Relaxed structures from a DFT study of the reaction N-W(NtBu)2(NMe2)* + NH3 → N-W(NtBu)2(NH2)* + HNMe2 (co-reactant's ligand exchange; following N-H* + W(NtBu)2(NMe2)2 → N-W(NtBu)2(NMe2)* + HNMe2; the grafted W is bonded to one NH of the surface) on β-Si3N4(0001) with 6.0 NH2 and 6.0 NH per nm²

They can include metastable forms and reference structures, such as a clean host or a free molecule. Learned potentials proposed many of the starting structures, and made any amorphous part.

A slab (C8H64N72Si45W), relaxed in r2SCAN+rVV10 with the first 60 atoms held:
190
Lattice="13.1581 0 0 -6.5791 11.3953 0 0 0 27.5" pbc="T T F"
H 10.907 0.976 6
H 6.859 1.361 6
H 1.971 1.461 6
H 4.328 4.775 6
H 0.28 5.159 6
H 8.55 5.26 6
H -2.251 8.573 6
H 6.859 8.958 6
H 1.971 9.058 6
H 4.546 1.866 6.36
H -0.657 2.727 6.36
H 9.269 3.005 6.359
H -2.033 5.664 6.36
H 5.922 6.525 6.36
H 2.689 6.803 6.359
H 4.546 9.463 6.36
H -0.657 10.323 6.36
H -3.89 10.602 6.359
N 8.772 0 7.197
Si 10.487 0.212 7.197
Si 7.731 1.379 7.197
Si 1.52 2.207 7.197
N -0.203 2.392 7.197
N 4.609 2.426 7.197
N 8.752 2.779 7.197
N 2.193 3.798 7.197
Si 3.908 4.011 7.197
Si 1.152 5.177 7.197
Si 8.099 6.006 7.197
N -1.97 6.225 7.197
N 6.376 6.191 7.197
N 2.173 6.577 7.197
N -4.386 7.597 7.197
Si -2.672 7.809 7.197
Si 7.731 8.975 7.197
Si 1.52 9.804 7.197
N -0.203 9.989 7.197
N 4.609 10.023 7.197
N -4.406 10.375 7.197
N 4.386 0 8.649
N 10.985 1.02 8.649
N 1.97 1.372 8.649
N 6.783 1.406 8.649
Si 5.059 1.591 8.649
Si -1.152 2.42 8.649
Si 9.251 3.586 8.649
N -2.193 3.799 8.649
N 4.406 4.818 8.649
N 0.203 5.205 8.649
N 8.549 5.171 8.649
Si -1.52 5.389 8.649
Si 5.427 6.218 8.649
Si 2.672 7.384 8.649
N 4.386 7.597 8.649
N -2.173 8.617 8.649
N 1.97 8.969 8.649
N 6.782 9.003 8.649
Si 5.059 9.188 8.649
Si -1.152 10.017 8.649
Si -3.908 11.183 8.649
N 8.774 -0.001 10.124
Si 10.494 0.201 10.103
Si 7.739 1.388 10.097
Si 1.505 2.206 10.103
N -0.22 2.392 10.098
N 4.613 2.412 10.094
N 8.763 2.79 10.094
N 2.192 3.797 10.131
Si 3.913 3.999 10.101
Si 1.16 5.188 10.1
Si 8.085 6.006 10.101
N -1.961 6.212 10.094
N 6.36 6.187 10.095
N 2.184 6.588 10.094
N -4.386 7.596 10.128
Si -2.666 7.798 10.102
Si 7.738 8.987 10.101
Si 1.506 9.804 10.102
N -0.22 9.989 10.096
N 4.62 10.011 10.096
N -4.4 10.39 10.095
N 6.791 1.419 11.544
N 10.991 1.003 11.563
N 1.943 1.375 11.562
Si 5.073 1.587 11.555
Si -1.164 2.41 11.56
Si 9.25 3.601 11.553
N 4.408 4.8 11.557
N 0.219 5.219 11.555
N 8.535 5.173 11.554
Si -1.501 5.389 11.556
Si 5.417 6.203 11.557
Si 2.67 7.4 11.555
N 4.389 7.595 11.649
N -2.171 8.6 11.556
N 1.951 8.968 11.553
N 6.796 9.011 11.555
Si 5.077 9.183 11.557
Si -1.165 10.005 11.558
Si -3.915 11.198 11.559
N 4.383 0 11.651
N -2.19 3.801 11.651
N 4.565 2.453 12.938
N 8.752 2.719 12.93
N 6.423 6.208 12.939
N -2.012 6.253 12.938
N 2.175 6.532 12.941
N -0.163 10.004 12.942
N 4.566 10.049 12.937
N -4.411 10.32 12.94
Si 10.456 0.214 13.016
Si 7.719 1.357 13.003
Si 1.534 2.209 13.026
N -0.169 2.432 12.958
Si 3.897 4.023 13.02
Si 1.15 5.17 13.016
Si 8.119 6.003 13.018
Si -2.681 7.825 13.02
Si 7.722 8.954 13.019
Si 1.533 9.796 13.017
N 2.181 11.386 13.137
N 2.19 3.799 13.183
N 8.774 7.591 13.181
H 4.171 1.819 13.631
H -0.465 3.176 13.594
H -2.423 5.619 13.622
H 2.924 6.498 13.631
H 6.085 6.888 13.62
H 4.181 9.417 13.637
H -3.659 10.282 13.627
H -0.493 10.687 13.624
H 9.469 2.72 13.65
N 6.747 1.279 14.422
N 2.097 1.375 14.431
H 11.833 1.48 14.358
N 4.335 4.922 14.432
N 0.144 5.098 14.419
N 8.679 5.17 14.43
N -2.247 8.725 14.431
N 6.733 8.862 14.431
N 10.922 1.028 14.48
N 2.101 9.01 14.451
H 1.767 0.43 14.567
H 6.114 2.046 14.595
H 8.333 4.233 14.586
H 5.316 5.12 14.566
H -0.513 5.852 14.558
H 1.764 8.074 14.629
H -1.27 8.936 14.573
H 6.083 9.608 14.638
H 7.329 1.074 15.227
H 2.026 1.912 15.284
H 3.905 4.589 15.284
H 0.631 4.866 15.273
H 8.633 5.72 15.277
H -2.686 8.409 15.285
H 7.24 8.586 15.26
H 1.995 9.607 15.266
W 10.596 0.485 16.344
H -0.284 10.909 16.305
H 4.404 9.27 16.57
N 8.874 0.236 16.739
N 4.862 10.158 16.713
H -1.036 4.132 16.765
H 6.737 1.948 17.036
H 0.417 3.172 17.064
H 0.566 9.595 17.138
H 5.774 10.044 17.125
C 0.146 10.597 17.257
N 11.444 1.638 17.356
C -0.434 3.662 17.544
C 7.812 0.18 17.727
C 7.209 1.572 17.945
H -0.656 10.543 17.998
H 7.988 2.273 18.244
H 10.051 3.767 18.174
H -0.061 4.433 18.224
C -1.274 2.626 18.299
H 6.45 1.536 18.73
H 0.43 1.434 18.91
C 10.678 3.313 18.944
H 2.29 10.092 18.903
C 1.823 11.067 19.049
H 9.167 0.363 19.409
C -0.427 1.931 19.37
H 10.078 2.589 19.497
H -2.152 4.093 19.634
H 1.045 10.974 19.811
H 12.136 1.18 19.892
H -0.059 2.657 20.098

A slab (C8H64N72Si45W), relaxed in r2SCAN+rVV10 with the first 60 atoms held:
190
Lattice="13.1581 0 0 -6.5791 11.3953 0 0 0 27.5" pbc="T T F"
H 10.907 0.976 6
H 6.859 1.361 6
H 1.971 1.461 6
H 4.328 4.775 6
H 0.28 5.159 6
H 8.55 5.26 6
H -2.251 8.573 6
H 6.859 8.958 6
H 1.971 9.058 6
H 4.546 1.866 6.36
H -0.657 2.727 6.36
H 9.268 3.005 6.359
H -2.033 5.664 6.36
H 5.922 6.525 6.36
H 2.69 6.803 6.359
H 4.546 9.463 6.36
H -0.657 10.323 6.36
H -3.89 10.602 6.359
N 8.772 0 7.197
Si 10.487 0.212 7.197
Si 7.731 1.378 7.197
Si 1.52 2.207 7.197
N -0.203 2.392 7.197
N 4.609 2.426 7.197
N 8.752 2.779 7.197
N 2.193 3.798 7.197
Si 3.908 4.011 7.197
Si 1.152 5.177 7.197
Si 8.099 6.006 7.197
N -1.97 6.225 7.197
N 6.376 6.19 7.197
N 2.173 6.577 7.197
N -4.386 7.597 7.197
Si -2.672 7.809 7.197
Si 7.731 8.975 7.197
Si 1.52 9.804 7.197
N -0.203 9.989 7.197
N 4.609 10.023 7.197
N -4.406 10.375 7.197
N 4.386 0 8.649
N 10.985 1.02 8.649
N 1.97 1.372 8.649
N 6.782 1.406 8.649
Si 5.059 1.591 8.649
Si -1.152 2.42 8.649
Si 9.251 3.586 8.649
N -2.193 3.798 8.649
N 4.406 4.818 8.649
N 0.203 5.205 8.649
N 8.549 5.171 8.649
Si -1.52 5.39 8.649
Si 5.427 6.218 8.649
Si 2.672 7.384 8.649
N 4.386 7.597 8.649
N -2.173 8.617 8.649
N 1.97 8.969 8.649
N 6.782 9.003 8.649
Si 5.059 9.188 8.649
Si -1.152 10.017 8.649
Si -3.908 11.183 8.649
N 8.774 0 10.125
Si 10.495 0.2 10.103
Si 7.739 1.389 10.098
Si 1.505 2.207 10.104
N -0.22 2.394 10.096
N 4.613 2.412 10.095
N 8.761 2.791 10.094
N 2.192 3.797 10.132
Si 3.913 3.998 10.103
Si 1.16 5.189 10.101
Si 8.085 6.006 10.102
N -1.961 6.213 10.094
N 6.36 6.187 10.095
N 2.184 6.588 10.095
N -4.386 7.597 10.129
Si -2.666 7.798 10.102
Si 7.738 8.987 10.102
Si 1.506 9.805 10.103
N -0.22 9.989 10.096
N 4.619 10.01 10.095
N -4.4 10.391 10.096
N 6.792 1.42 11.547
N 10.995 1.002 11.561
N 1.942 1.375 11.564
Si 5.073 1.587 11.557
Si -1.166 2.412 11.556
Si 9.248 3.603 11.554
N -2.192 3.802 11.648
N 4.409 4.799 11.559
N 0.218 5.221 11.557
N 8.533 5.174 11.555
Si -1.502 5.39 11.555
Si 5.416 6.203 11.557
Si 2.67 7.402 11.555
N 4.389 7.594 11.646
N -2.171 8.599 11.557
N 1.95 8.969 11.554
N 6.796 9.011 11.555
Si 5.077 9.181 11.555
Si -1.165 10.004 11.559
Si -3.915 11.198 11.561
N 4.383 0 11.652
N 4.564 2.451 12.94
N 8.754 2.72 12.931
N 6.421 6.21 12.94
N -2.016 6.251 12.938
N 2.177 6.533 12.941
N -0.162 10.004 12.942
N 4.565 10.043 12.934
N -4.41 10.319 12.941
Si 10.459 0.209 13.013
Si 7.723 1.357 13.005
Si 1.533 2.212 13.028
N -0.168 2.446 12.953
Si 3.898 4.023 13.023
Si 1.152 5.172 13.017
Si 8.116 6.003 13.019
Si -2.682 7.825 13.021
Si 7.721 8.955 13.021
Si 1.534 9.797 13.021
N 2.184 11.387 13.141
N 2.19 3.801 13.186
N 8.773 7.592 13.182
H 4.172 1.818 13.636
H 9.473 2.721 13.649
H -0.46 3.195 13.585
H -2.434 5.617 13.618
H 2.925 6.503 13.632
H 6.08 6.886 13.622
H 4.181 9.411 13.635
H -3.659 10.283 13.629
H -0.495 10.68 13.629
H 11.86 1.504 14.27
N 6.752 1.281 14.427
N 2.08 1.374 14.436
N 4.337 4.921 14.435
N 0.143 5.111 14.423
N 8.681 5.172 14.429
N -2.245 8.721 14.433
N 6.731 8.868 14.434
N 2.107 9.012 14.45
N 10.963 1.036 14.45
H -0.517 5.87 14.533
H 1.752 0.425 14.556
H 6.116 2.046 14.602
H 8.342 4.236 14.598
H 5.318 5.119 14.568
H 1.775 8.08 14.648
H -1.267 8.929 14.575
H 6.104 9.631 14.649
H 7.333 1.08 15.233
H 1.977 1.903 15.292
H 3.909 4.585 15.286
H 0.653 4.948 15.281
H 8.67 5.725 15.275
H -2.685 8.404 15.286
H 7.242 8.59 15.262
H 2.071 9.613 15.267
H -1.797 4.446 16.279
W 10.737 0.634 16.354
H -0.138 10.984 16.404
N 9.05 0.266 16.792
H 0.459 3.424 16.851
H 4.789 9.507 16.887
N 5.181 10.436 16.858
H 6.992 2.058 17.027
N 11.463 1.975 17.219
H 6.112 10.455 17.244
C -2.09 4.346 17.326
H 0.697 9.687 17.273
H 9.988 4.192 17.364
C 0.3 10.7 17.362
C 7.993 0.273 17.784
C 0.149 3.357 17.895
H -1.848 5.271 17.856
C 7.435 1.691 17.953
C -1.369 3.154 17.968
H -0.494 10.69 18.113
H 8.24 2.371 18.239
H 0.668 2.513 18.353
H 0.444 4.272 18.415
H 6.668 1.711 18.73
H 2.437 10.202 19.011
C 2.004 11.198 19.121
H 9.372 0.484 19.444
C 11.351 2.989 19.426
H 10.27 2.857 19.482
H 11.827 2.112 19.868
H 1.231 11.16 19.893
H -1.533 3.869 20.014

A slab (C8H64N72Si45W), relaxed in r2SCAN+rVV10 with the first 60 atoms held:
190
Lattice="13.1581 0 0 -6.5791 11.3953 0 0 0 27.5" pbc="T T F"
H 10.907 0.976 6
H 6.859 1.361 6
H 1.971 1.461 6
H 4.328 4.775 6
H 0.28 5.159 6
H 8.55 5.26 6
H -2.251 8.573 6
H 6.859 8.958 6
H 1.971 9.058 6
H 4.546 1.866 6.36
H -0.657 2.727 6.36
H 9.269 3.005 6.359
H -2.033 5.664 6.36
H 5.922 6.525 6.36
H 2.689 6.803 6.359
H 4.546 9.463 6.36
H -0.657 10.323 6.36
H -3.89 10.602 6.359
N 8.772 0 7.197
Si 10.487 0.212 7.197
Si 7.731 1.379 7.197
Si 1.52 2.207 7.197
N -0.203 2.392 7.197
N 4.609 2.426 7.197
N 8.752 2.779 7.197
N 2.193 3.798 7.197
Si 3.908 4.011 7.197
Si 1.152 5.177 7.197
Si 8.099 6.006 7.197
N -1.97 6.225 7.197
N 6.376 6.191 7.197
N 2.173 6.577 7.197
N -4.386 7.597 7.197
Si -2.672 7.809 7.197
Si 7.731 8.975 7.197
Si 1.52 9.804 7.197
N -0.203 9.989 7.197
N 4.609 10.023 7.197
N -4.406 10.375 7.197
N 4.386 0 8.649
N 10.985 1.02 8.649
N 1.97 1.372 8.649
N 6.783 1.406 8.649
Si 5.059 1.591 8.649
Si -1.152 2.42 8.649
Si 9.251 3.586 8.649
N -2.193 3.799 8.649
N 4.406 4.818 8.649
N 0.203 5.205 8.649
N 8.549 5.171 8.649
Si -1.52 5.389 8.649
Si 5.427 6.218 8.649
Si 2.672 7.384 8.649
N 4.386 7.597 8.649
N -2.173 8.617 8.649
N 1.97 8.969 8.649
N 6.782 9.003 8.649
Si 5.059 9.188 8.649
Si -1.152 10.017 8.649
Si -3.908 11.183 8.649
N 8.774 0.002 10.128
Si 10.495 0.201 10.104
Si 7.739 1.39 10.103
Si 1.506 2.208 10.1
N -0.219 2.392 10.094
N 4.619 2.412 10.096
N 8.762 2.793 10.096
N 2.192 3.799 10.131
Si 3.914 3.997 10.102
Si 1.159 5.189 10.102
Si 8.086 6.008 10.1
N -1.962 6.211 10.097
N 6.361 6.189 10.092
N 2.177 6.592 10.095
N -4.385 7.598 10.131
Si -2.663 7.798 10.104
Si 7.739 8.988 10.102
Si 1.505 9.807 10.102
N -0.22 9.99 10.096
N 4.618 10.01 10.091
N -4.397 10.389 10.095
Si 5.407 6.207 11.546
Si 5.073 9.175 11.546
N 10.998 0.995 11.565
N 1.954 1.377 11.553
N 6.801 1.425 11.56
Si 5.08 1.589 11.559
Si -1.164 2.406 11.555
Si 9.25 3.606 11.553
N -2.19 3.799 11.649
N 4.41 4.799 11.555
N 0.217 5.22 11.56
N 8.531 5.178 11.559
Si -1.502 5.386 11.558
Si 2.66 7.406 11.555
N 4.379 7.593 11.632
N -2.165 8.596 11.562
N 1.947 8.977 11.556
N 6.794 9.014 11.554
Si -1.16 10.005 11.562
Si -3.908 11.199 11.555
N 4.39 0.001 11.651
N -0.147 2.441 12.933
N 4.565 2.455 12.939
N 8.761 2.733 12.937
N -2.024 6.246 12.942
N 6.409 6.235 12.927
N 2.168 6.537 12.942
N -0.155 10.019 12.944
N 4.55 10.022 12.923
N -4.401 10.319 12.934
Si 10.477 0.197 13.025
Si 7.73 1.368 13.025
Si 1.55 2.217 13.013
Si 3.903 4.029 13.023
Si 1.15 5.17 13.021
Si 8.099 6.017 13.01
Si -2.685 7.823 13.026
Si 7.718 8.964 13.022
Si 1.541 9.811 13.025
N 8.778 0.007 13.171
N 2.198 3.807 13.185
N 8.768 7.597 13.189
H 4.165 1.824 13.632
H -0.48 3.125 13.613
H -2.399 5.611 13.644
H 2.915 6.513 13.634
H 6.067 6.911 13.609
H 4.158 9.39 13.62
H -3.647 10.274 13.618
H -0.489 10.696 13.63
H 9.473 2.784 13.661
H 12.087 1.209 14.21
N 11.114 0.964 14.434
N 6.756 1.311 14.442
N 2.103 1.368 14.41
N 4.339 4.93 14.431
N 0.155 5.11 14.444
N -2.246 8.723 14.431
N 6.723 8.906 14.434
N 2.113 9.011 14.44
H 1.79 0.412 14.511
H 8.1 4.262 14.541
N 8.557 5.165 14.46
H 6.083 2.051 14.58
H 5.316 5.147 14.566
H -0.466 5.897 14.577
H -1.271 8.948 14.571
H 6.065 9.661 14.575
H 1.778 8.089 14.668
H 2.178 9.614 15.25
H 7.307 1.143 15.277
H 1.993 1.879 15.274
H 3.914 4.6 15.287
H 0.695 4.935 15.283
H 8.342 5.728 15.276
H -2.69 8.426 15.288
H 7.232 8.712 15.286
H 9.792 4.01 15.837
N 10.568 3.494 16.232
H -1.75 4.055 16.178
W 10.741 1.547 16.256
H 0.431 10.688 16.621
H -5.395 11.22 16.657
N 9.234 0.815 16.865
N 12.171 1.249 17.233
H 1.437 2.322 17.193
H 2.596 9.521 17.318
H 6.56 0.824 17.386
C 0.502 11.272 17.542
H 6.675 10.228 17.639
C -5.786 11.068 17.665
C 8.544 0.117 17.931
C 0.07 0.935 18.151
C 1.042 2.121 18.19
C 2.651 10.167 18.196
H -0.016 10.727 18.335
H -4.955 10.819 18.329
H 3.704 10.327 18.43
H 0.526 3.018 18.539
H 1.88 1.915 18.86
H 8.15 1.957 19.005
H 2.176 9.649 19.032
C 8.598 0.981 19.197
H 9.635 1.134 19.5
C 12.663 0.703 19.556
H 5.389 11.259 19.555
H 12.13 1.592 19.899
H 8.057 0.501 20.017
H 0.31 0.485 20.262
